Relaxed surfaces of CoPt3 (Cmmm)

Miller indices refer to the conventional cell with roughly a = 11.0 Å, b = 15.5 Å, c = 2.7 Å. A slab's termination, or an adsorbate's site, needn't be the most stable one. Unless it was free, the lattice is the bulk crystal's, which may come from another functional.

A (110) slab (8 Co and 24 Pt atoms, net moment 21.4 μB), relaxed in r2SCAN:
32
Lattice="2.7315 0 0 0 9.4208 0 0 0 29.8427" pbc="T T F"
Pt 0 2.493 7.073
Pt 1.366 4.867 7.134
Pt 1.366 0.166 7.28
Pt 0 7.261 7.285
Pt 1.366 2.963 9.37
Pt 0 5.584 9.41
Co 1.366 8.075 9.441
Co 0 0.707 9.52
Co 0 8.745 11.396
Co 1.366 1.383 11.453
Pt 0 3.792 11.517
Pt 1.366 6.459 11.515
Pt 1.366 9.341 13.613
Pt 0 2.223 13.731
Pt 1.366 4.602 13.763
Pt 0 7.018 13.769
Pt 0 0.709 16.112
Pt 0 5.334 16.074
Pt 1.366 7.751 16.08
Pt 1.366 3.012 16.229
Pt 1.366 5.894 18.327
Pt 0 8.561 18.326
Co 1.366 1.549 18.389
Co 0 3.608 18.447
Co 0 2.225 20.322
Co 1.366 4.278 20.402
Pt 0 6.769 20.433
Pt 1.366 9.39 20.473
Pt 1.366 2.766 22.563
Pt 0 5.091 22.558
Pt 1.366 7.486 22.709
Pt 0 0.439 22.77

A (041) slab (20 Co and 60 Pt atoms, net moment 57.5 μB), relaxed in r2SCAN:
80
Lattice="10.8901 0 0 -5.2768 9.5263 0 0 0 23.3302" pbc="T T F"
Pt 4.818 0.193 7.239
Pt 2.133 0.318 7.248
Pt 7.534 0.31 7.187
Pt 10.292 0.352 7.204
Pt 3.51 2.736 7.232
Pt 6.251 2.734 7.195
Pt 8.992 2.785 7.187
Pt 0.8 2.888 7.19
Pt 4.921 5.13 7.232
Pt 7.78 5.218 7.239
Pt 3.475 7.427 7.19
Pt 6.369 7.506 7.248
Co 2.21 5.115 7.345
Co -0.522 5.271 7.409
Co 0.75 7.429 7.409
Co -1.882 7.526 7.446
Co 0.73 5.987 9.327
Pt 6.168 1.099 9.44
Pt 2.139 3.559 9.449
Pt 7.641 3.598 9.44
Pt -0.561 3.7 9.392
Pt 3.536 5.931 9.449
Co -1.774 6.103 9.438
Co -0.585 8.121 9.438
Pt 2.105 8.224 9.392
Pt 3.473 0.951 9.527
Pt 0.798 1.095 9.512
Pt 8.944 1.147 9.456
Pt 4.894 3.533 9.469
Pt 6.465 6.028 9.527
Co -3.046 8.212 9.541
Pt 5.042 8.298 9.512
Pt 0.762 4.393 11.617
Pt -1.915 4.538 11.581
Pt 2.14 6.731 11.617
Co -0.622 6.783 11.616
Pt 0.716 9.003 11.581
Pt 2.119 1.759 11.749
Pt -0.558 1.904 11.714
Pt 4.809 1.896 11.665
Pt 7.58 1.95 11.658
Pt 3.514 4.346 11.672
Pt 6.285 4.401 11.665
Pt 5.101 6.821 11.749
Co -3.132 6.9 11.665
Co -1.941 8.923 11.665
Co -4.451 9.04 11.714
Pt 3.678 9.092 11.714
Pt 4.629 0.269 13.803
Pt -0.594 5.202 13.818
Pt 7.621 5.346 13.803
Pt 0.775 7.525 13.818
Co -2.027 7.611 13.79
Co 1.979 0.194 13.893
Pt 7.558 0.366 13.881
Pt 0.765 2.597 13.938
Pt 3.453 2.699 13.89
Pt 8.955 2.737 13.881
Pt 6.201 2.763 13.861
Pt 2.15 5.15 13.874
Pt 4.926 5.198 13.89
Pt 3.713 7.599 13.938
Co 6.403 7.702 13.893
Co 10.364 0.31 14.003
Co 0.726 1.026 15.921
Co -3.19 8.297 15.884
Co 5.068 8.395 15.921
Co 8.884 1.182 15.985
Pt 3.315 1.079 16.091
Pt 6.173 1.167 16.098
Pt -0.596 3.409 16.14
Pt 2.102 3.511 16.144
Pt 4.844 3.563 16.136
Pt 7.584 3.561 16.098
Pt 0.802 5.944 16.127
Pt -1.929 5.979 16.082
Pt 3.56 5.986 16.144
Pt 6.276 6.104 16.091
Pt -0.551 8.317 16.082
Pt 2.342 8.396 16.14

A (311) slab (20 Co and 60 Pt atoms, net moment 56.8 μB), relaxed in r2SCAN:
80
Lattice="9.8088 0 0 1.2947 10.8129 0 0 0 24.5934" pbc="T T F"
Pt 9.742 1.98 7.412
Pt 10.048 4.759 7.372
Pt 7.886 6.465 7.428
Pt 7.502 3.743 7.482
Co 10.345 7.552 7.452
Pt 8.32 9.151 7.526
Pt 7.257 1.029 7.587
Co 10.63 10.266 7.609
Pt 5.402 5.427 8.117
Pt 5.841 8.133 8.109
Pt 4.842 0.005 8.177
Pt 5.035 2.704 8.163
Pt 2.414 6.032 8.435
Pt 2.126 3.109 8.535
Co 2.477 8.735 8.697
Co 1.558 0.514 8.812
Pt 9.64 6.237 9.467
Co 9.987 9.009 9.515
Co 9.043 0.746 9.636
Pt 9.295 3.329 9.595
Pt 6.676 3.8 10.039
Pt 6.996 6.54 10.028
Pt 7.382 9.321 10.042
Pt 4.494 9.686 9.998
Pt 6.527 1.155 10.122
Pt 4.317 7.008 10.094
Pt 3.634 1.516 10.173
Pt 4.01 4.265 10.194
Pt 1.764 7.464 10.788
Co 1.98 10.138 10.775
Co 1.062 1.796 10.875
Pt 1.406 4.559 10.905
Pt 8.918 7.719 11.542
Co 9.273 10.384 11.525
Pt 8.541 4.812 11.657
Co 8.302 2.216 11.766
Pt 5.918 5.295 12.235
Pt 6.238 8.027 12.19
Pt 6.602 10.768 12.203
Pt 2.561 0.311 12.324
Pt 5.726 2.631 12.269
Pt 2.981 2.987 12.39
Pt 3.344 5.728 12.403
Pt 3.664 8.46 12.359
Co 9.794 0.726 12.827
Pt 10.85 8.943 12.936
Co 10.118 3.371 13.069
Pt 10.473 6.036 13.052
Co 7.226 1.146 13.718
Pt 8.177 9.196 13.689
Co 7.602 3.618 13.819
Pt 7.819 6.291 13.805
Pt 4.653 1.426 14.421
Pt 5.573 9.49 14.4
Pt 1.761 1.787 14.472
Pt 5.265 6.747 14.499
Pt 5.088 4.069 14.595
Pt 2.201 4.434 14.552
Pt 2.586 7.215 14.565
Pt 2.906 9.955 14.554
Co 9.053 2.196 14.958
Pt 10.096 10.426 14.999
Co 9.404 4.746 15.079
Pt 9.751 7.518 15.126
Co 6.73 2.428 15.782
Co 7.105 5.02 15.896
Pt 7.456 10.646 16.058
Pt 7.169 7.723 16.159
Pt 3.252 0.239 16.43
Pt 3.445 2.937 16.417
Pt 3.741 5.622 16.484
Pt 4.18 8.328 16.477
Pt 1.03 1.913 17.006
Co 8.761 3.489 16.985
Pt 1.262 4.604 17.067
Co 9.046 6.203 17.142
Pt 2.081 10.012 17.111
Pt 8.354 0.962 17.181
Pt 1.696 7.29 17.165
Pt 9.343 8.996 17.222

A (131) slab (20 Co and 60 Pt atoms, net moment 56.7 μB), relaxed in r2SCAN with the first 32 atoms held:
80
Lattice="9.8088 0 0 4.3372 9.9892 0 0 0 25.4894" pbc="T T F"
Pt 4.039 1.839 10.745
Pt 5.125 4.392 10.717
Pt 6.053 6.925 10.75
Pt 7.239 9.327 10.764
Pt 6.739 2.107 11.326
Pt 7.825 4.66 11.297
Pt 8.963 7.16 11.278
Pt 10.148 9.563 11.293
Co 11.674 7.515 11.813
Pt 10.495 4.991 11.856
Co 12.728 9.756 11.949
Pt 9.349 2.258 11.993
Pt 3.276 5.404 12.401
Co 4.234 7.895 12.445
Pt 2.13 2.671 12.537
Co 0.951 0.147 12.581
Pt 3.662 0.502 13.115
Pt 4.8 3.002 13.096
Pt 5.886 5.555 13.068
Pt 6.814 8.089 13.101
Pt 6.572 0.737 13.644
Pt 8.586 5.823 13.649
Pt 9.723 8.324 13.63
Pt 7.5 3.27 13.677
Pt 11.255 6.154 14.208
Co 12.435 8.678 14.164
Co 9.152 0.93 14.3
Pt 10.109 3.422 14.344
Pt 4.037 6.568 14.752
Co 4.994 9.059 14.796
Co 1.711 1.311 14.932
Pt 2.891 3.835 14.888
Pt 9.027 2.484 7.366
Pt 12.271 9.855 7.413
Co 10.261 5.111 7.541
Co 11.419 7.477 7.635
Pt 1.808 2.979 7.778
Pt 0.708 0.291 7.858
Co 2.858 5.46 7.993
Co 3.996 7.9 8.077
Pt 4.388 3.244 8.332
Pt 5.395 5.76 8.348
Pt 3.319 0.675 8.356
Pt 6.585 8.157 8.367
Pt 7.018 3.529 8.805
Pt 8.187 6.017 8.831
Pt 9.379 8.445 8.825
Pt 5.948 0.997 8.855
Pt 9.675 3.787 9.581
Co 10.849 6.342 9.578
Pt 8.568 1.088 9.697
Co 11.96 8.604 9.678
Pt 2.52 4.189 10.115
Co 3.507 6.721 10.149
Pt 1.384 1.479 10.23
Co 4.541 8.967 10.254
Pt 4.439 1.664 15.428
Pt 5.569 4.184 15.412
Pt 6.631 6.724 15.407
Pt 7.59 9.23 15.425
Pt 10.506 9.461 15.938
Pt 7.339 1.881 15.986
Pt 8.279 4.426 15.995
Pt 9.35 6.975 15.953
Co 13.08 9.699 16.433
Co 9.851 2.039 16.542
Pt 11.971 7.277 16.693
Pt 10.851 4.544 16.826
Co 1.421 0.064 16.983
Co 2.589 2.553 17.097
Pt 3.631 5.064 17.208
Pt 4.729 7.691 17.159
Pt 3.888 0.465 17.794
Pt 5.086 2.899 17.791
Pt 6.23 5.426 17.805
Pt 7.277 7.954 17.81
Pt 9.906 8.261 18.246
Pt 6.597 0.744 18.267
Pt 7.767 3.189 18.277
Pt 8.875 5.73 18.266

A (350) slab (20 Co and 60 Pt atoms, net moment 54.8 μB), relaxed in r2SCAN with the first 50 atoms held:
80
Lattice="2.7315 0 0 0 35.886 0 0 0 30.3932" pbc="T T F"
Co 0 34.988 11.589
Pt 0 16.918 11.811
Co 1.366 8.031 11.877
Co 1.366 1.092 12.164
Pt 0 28.091 12.23
Co 0 10.021 12.452
Pt 1.366 19.114 12.509
Pt 0 3.422 12.847
Pt 1.366 12.268 12.91
Pt 0 21.402 12.933
Pt 1.366 30.387 12.872
Pt 1.366 5.978 13.481
Pt 0 14.824 13.544
Pt 1.366 23.745 13.519
Pt 0 32.73 13.458
Co 0 8.225 13.939
Pt 1.366 35.018 13.882
Co 1.366 17.154 14.227
Pt 0 26.041 14.161
Co 1.366 10.214 14.514
Pt 0 1.328 14.581
Co 0 19.144 14.803
Pt 1.366 28.237 14.86
Pt 1.366 3.624 15.223
Pt 0 12.545 15.198
Pt 1.366 21.391 15.26
Pt 0 30.525 15.284
Pt 0 5.967 15.808
Pt 1.366 15.101 15.832
Pt 0 23.947 15.894
Pt 1.366 32.868 15.869
Pt 1.366 8.255 16.232
Co 0 17.348 16.289
Pt 0 35.164 16.511
Co 1.366 26.277 16.578
Pt 0 10.451 16.931
Co 1.366 19.337 16.865
Pt 1.366 1.474 17.21
Co 0 28.267 17.153
Pt 0 21.668 17.548
Pt 0 3.762 17.634
Pt 1.366 12.747 17.573
Pt 1.366 30.514 17.611
Pt 1.366 6.105 18.22
Pt 0 15.09 18.159
Pt 1.366 24.223 18.182
Pt 0 33.07 18.245
Pt 1.366 17.378 18.583
Co 0 26.471 18.64
Co 1.366 35.4 18.928
Pt 0 34.238 7.698
Pt 1.366 0.769 7.792
Pt 0 3.102 8.2
Pt 1.366 32.088 8.678
Pt 1.366 5.438 8.831
Pt 0 7.752 9.548
Co 1.366 34.931 9.68
Co 0 0.986 10.126
Pt 1.366 10.002 10.143
Pt 0 30.396 10.452
Pt 1.366 3.163 10.56
Pt 0 12.304 10.568
Pt 1.366 32.789 11.139
Pt 0 5.661 11.227
Pt 1.366 14.614 11.166
Pt 0 19.591 19.228
Co 1.366 28.446 19.219
Co 0 1.454 19.412
Pt 1.366 21.895 19.919
Pt 0 30.82 19.87
Pt 1.366 3.548 20.073
Pt 0 24.212 20.524
Pt 1.366 33.286 20.523
Co 0 35.407 20.872
Pt 1.366 26.518 20.965
Pt 0 28.773 21.572
Co 0 2.033 21.691
Pt 1.366 31.103 22.276
Pt 1.366 0.173 22.877
Pt 0 33.539 22.855

A (131) slab (20 Co and 60 Pt atoms, net moment 56.9 μB), relaxed in r2SCAN:
80
Lattice="9.8088 0 0 4.3372 9.9892 0 0 0 25.4618" pbc="T T F"
Pt 6.156 0.81 7.256
Pt 7.172 3.363 7.259
Pt 8.295 5.9 7.278
Pt 9.574 8.295 7.278
Pt 8.714 1.08 7.827
Pt 9.778 3.723 7.783
Co 10.841 6.225 7.933
Co 12.037 8.737 8.064
Pt 2.544 4.18 8.271
Pt 1.451 1.52 8.359
Co 3.555 6.679 8.477
Co 4.722 9.11 8.571
Pt 4.084 1.887 8.742
Pt 5.134 4.468 8.678
Pt 6.111 6.973 8.741
Pt 7.32 9.362 8.796
Pt 6.741 2.098 9.565
Pt 7.772 4.634 9.568
Pt 8.897 7.142 9.576
Pt 10.109 9.57 9.575
Pt 10.48 4.94 10.143
Co 11.68 7.499 10.091
Pt 9.378 2.248 10.224
Co 12.749 9.779 10.193
Pt 3.29 5.362 10.593
Co 4.263 7.884 10.639
Co 0.969 0.147 10.737
Pt 2.172 2.663 10.716
Pt 3.679 0.526 11.246
Pt 4.815 3.037 11.212
Pt 5.865 5.606 11.188
Pt 6.809 8.122 11.223
Pt 6.569 0.726 11.874
Pt 7.5 3.241 11.895
Pt 8.548 5.796 11.89
Pt 9.685 8.314 11.876
Pt 11.232 6.149 12.424
Co 12.368 8.624 12.37
Co 9.153 0.949 12.508
Pt 10.117 3.421 12.548
Pt 4.029 6.568 12.914
Pt 2.914 3.84 13.038
Co 4.993 9.041 12.953
Co 1.778 1.365 13.092
Pt 4.461 1.675 13.586
Pt 5.598 4.193 13.572
Pt 6.646 6.748 13.566
Pt 7.577 9.263 13.588
Pt 7.337 1.867 14.239
Pt 10.467 9.463 14.216
Pt 8.281 4.384 14.274
Pt 9.331 6.953 14.25
Pt 11.974 7.326 14.745
Co 13.177 9.843 14.725
Co 9.883 2.105 14.823
Pt 10.856 4.627 14.869
Pt 4.768 7.741 15.238
Co 1.397 0.21 15.269
Pt 3.666 5.049 15.319
Co 2.466 2.49 15.371
Pt 4.038 0.42 15.886
Pt 5.249 2.848 15.886
Pt 6.374 5.355 15.894
Pt 7.405 7.891 15.897
Pt 6.826 0.628 16.666
Pt 8.035 3.016 16.721
Pt 10.062 8.102 16.72
Pt 9.012 5.521 16.784
Co 9.424 0.879 16.891
Co 10.591 3.31 16.985
Pt 12.695 8.469 17.103
Pt 11.602 5.809 17.191
Co 2.11 1.252 17.398
Co 3.305 3.764 17.529
Pt 5.432 8.909 17.635
Pt 4.368 6.266 17.679
Pt 4.572 1.695 18.184
Pt 5.851 4.09 18.184
Pt 6.974 6.626 18.203
Pt 7.99 9.179 18.206

A (120) slab (16 Co and 48 Pt atoms, net moment 43.4 μB), relaxed in r2SCAN with the first 40 atoms held:
64
Lattice="2.7315 0 0 0 26.8661 0 0 0 30.4244" pbc="T T F"
Co 1.366 0.972 11.468
Pt 1.366 21.211 11.597
Pt 1.366 14.538 11.66
Co 1.366 7.91 11.789
Pt 0 3.233 12.353
Pt 0 23.494 12.386
Co 0 9.842 12.537
Pt 0 16.768 12.501
Pt 1.366 25.736 13.008
Pt 1.366 5.724 13.208
Pt 1.366 12.041 13.189
Pt 1.366 18.895 13.389
Pt 0 0.996 13.896
Co 0 7.923 13.86
Pt 0 14.531 14.044
Pt 0 21.137 14.011
Co 1.366 9.854 14.607
Pt 1.366 3.227 14.737
Pt 1.366 23.42 14.8
Co 1.366 16.793 14.929
Pt 0 5.51 15.525
Pt 0 12.116 15.492
Pt 0 25.651 15.64
Co 0 18.724 15.676
Pt 1.366 7.752 16.147
Pt 1.366 14.606 16.347
Pt 1.366 20.923 16.328
Pt 1.366 0.911 16.528
Pt 0 9.878 17.036
Co 0 16.805 17
Pt 0 3.153 17.151
Pt 0 23.413 17.183
Co 1.366 18.737 17.747
Pt 1.366 5.436 17.939
Pt 1.366 12.109 17.876
Co 1.366 25.675 18.068
Pt 0 20.998 18.632
Pt 0 14.392 18.664
Co 0 0.74 18.815
Pt 0 7.667 18.779
Pt 1.366 0.663 7.477
Pt 0 3.17 7.72
Pt 1.366 5.55 8.51
Co 0 25.572 8.497
Pt 0 7.81 9.417
Co 0 1.136 9.531
Pt 1.366 23.92 9.972
Pt 1.366 3.218 10.064
Pt 1.366 10.004 10.226
Co 0 25.947 10.817
Pt 0 5.616 10.93
Pt 0 12.27 10.862
Pt 1.366 16.629 19.309
Pt 1.366 2.888 19.456
Pt 1.366 23.454 19.481
Pt 0 18.795 20.129
Co 0 25.588 20.105
Pt 0 5.212 20.349
Co 1.366 0.618 20.716
Pt 1.366 21.045 21.033
Pt 0 23.322 21.842
Pt 1.366 3.372 21.969
Pt 1.366 25.609 22.449
Pt 0 1.143 22.749

A (010) slab (8 Co and 24 Pt atoms, net moment 21.1 μB), relaxed in r2SCAN:
32
Lattice="2.7315 0 0 0 11.0571 0 0 0 29.2963" pbc="T T F"
Pt 1.237 1.171 6.876
Pt 2.602 10.007 7.409
Pt 1.237 5.458 8.927
Pt 1.237 8.273 8.853
Pt 1.236 2.619 8.964
Co 1.237 11.027 9.287
Pt 2.602 3.995 10.807
Pt 2.603 6.944 10.766
Co 2.603 1.166 10.856
Co 2.603 9.806 10.859
Co 1.236 11.006 12.536
Pt 1.236 2.557 12.645
Pt 1.237 8.387 12.586
Pt 1.237 5.494 12.718
Pt 2.602 9.632 14.54
Pt 2.602 1.266 14.567
Pt 2.603 4.135 14.68
Pt 2.603 6.861 14.706
Pt 1.237 2.83 16.586
Pt 1.237 10.958 16.559
Co 1.237 5.446 16.654
Pt 1.237 8.131 16.67
Co 2.603 6.674 18.263
Pt 2.603 1.424 18.446
Co 2.603 4.235 18.352
Pt 2.603 9.449 18.585
Co 1.237 5.488 19.845
Pt 1.237 2.857 20.307
Pt 1.237 0.089 20.381
Pt 2.603 9.005 21.186
Pt 2.603 4.59 21.823
Pt 1.237 6.906 21.882

A (310) slab (12 Co and 36 Pt atoms, net moment 32.7 μB), relaxed in r2SCAN with the first 30 atoms held:
48
Lattice="2.7315 0 0 0 23.5423 0 0 0 29.3502" pbc="T T F"
Co 1.366 1.664 11.494
Pt 0 19.603 11.539
Pt 1.366 13.706 11.724
Co 0 23.269 12.225
Pt 1.366 5.524 12.427
Pt 0 11.528 12.48
Pt 1.366 17.177 12.562
Pt 1.366 21.195 13.205
Pt 0 3.301 13.288
Pt 1.366 9.306 13.341
Co 0 15.103 13.542
Pt 1.366 1.124 14.044
Pt 0 18.769 14.229
Pt 0 7.078 14.275
Co 1.366 13.165 14.273
Pt 0 10.89 15.122
Co 1.366 16.493 15.077
Pt 0 22.58 15.075
Pt 1.366 4.993 15.306
Co 0 14.556 15.808
Pt 1.366 20.353 16.01
Pt 0 2.815 16.062
Pt 1.366 8.464 16.145
Pt 1.366 12.482 16.788
Pt 1.366 0.593 16.923
Pt 0 18.13 16.871
Co 0 6.39 17.125
Pt 1.366 15.953 17.627
Pt 0 10.056 17.811
Co 1.366 4.453 17.856
Pt 0 0.867 7.362
Pt 1.366 22.268 8.155
Pt 0 20.157 8.947
Pt 1.366 2.433 9.024
Pt 1.366 17.952 9.782
Co 0 0.266 9.96
Pt 0 3.948 10.697
Pt 0 15.775 10.679
Co 1.366 21.887 10.713
Co 1.366 7.771 18.637
Pt 0 2.168 18.653
Pt 0 13.884 18.671
Co 0 5.85 19.39
Pt 1.366 11.706 19.569
Pt 1.366 3.683 20.326
Pt 0 9.502 20.403
Pt 1.366 7.391 21.196
Pt 0 5.249 21.988

A (021) slab (16 Co and 48 Pt atoms, net moment 47.6 μB), relaxed in r2SCAN with the first 24 atoms held:
64
Lattice="9.8088 0 0 -3.5766 9.1335 0 0 0 23.8763" pbc="T T F"
Pt 0.462 6.378 10.312
Co 7.337 1.687 10.39
Pt -1.061 3.878 10.365
Pt 2.234 8.708 10.365
Pt -2.207 6.554 10.937
Pt -0.675 8.799 10.937
Pt 4.625 1.892 10.998
Pt 6.157 4.137 10.998
Co -3.386 9.004 11.544
Pt 1.716 1.983 11.569
Pt 3.488 4.313 11.623
Pt 5.011 6.813 11.569
Co 7.631 0.075 12.253
Co 8.944 2.001 12.253
Pt 0.788 4.422 12.253
Pt 2.402 6.787 12.253
Pt 5.05 0.093 12.937
Pt 7.987 4.397 12.937
Pt -0.298 6.897 12.883
Co 6.576 2.206 12.962
Pt 2.141 0.184 13.509
Pt 6.841 7.073 13.509
Pt 3.865 2.411 13.569
Pt 5.397 4.656 13.569
Pt 2.232 3.444 7.17
Pt 3.839 5.8 7.17
Co 0.572 1.151 7.494
Co 5.369 8.181 7.494
Pt 1.198 5.876 7.716
Pt -0.364 3.454 7.762
Pt 2.884 8.213 7.762
Co 7.97 1.255 8.021
Pt 5.381 1.383 8.403
Pt 6.907 3.619 8.403
Pt -1.397 5.993 8.369
Pt 0.142 8.249 8.369
Pt 2.595 1.451 8.919
Pt 4.288 3.767 8.932
Pt 5.828 6.188 8.919
Co -2.585 8.457 9.084
Co -0.089 1.509 9.729
Pt 1.57 3.888 9.701
Pt 3.184 6.254 9.701
Co 4.794 8.666 9.729
Co 9.306 0.343 14.087
Pt 0.96 2.515 14.11
Pt 4.24 7.323 14.11
Pt 2.691 4.856 14.151
Co 6.873 0.557 14.749
Co 8.22 2.531 14.749
Pt -0.027 4.988 14.923
Pt 1.578 7.34 14.923
Co 5.711 2.796 15.376
Pt 4.289 0.632 15.535
Pt 7.208 4.91 15.535
Pt -1.048 7.408 15.493
Pt 1.484 0.646 16.093
Pt 3.078 2.926 16.117
Pt 4.63 5.201 16.117
Pt 6.172 7.516 16.093
Co 8.725 0.74 16.363
Pt 0.266 2.936 16.605
Pt 3.595 7.815 16.605
Pt 2.002 5.327 16.677
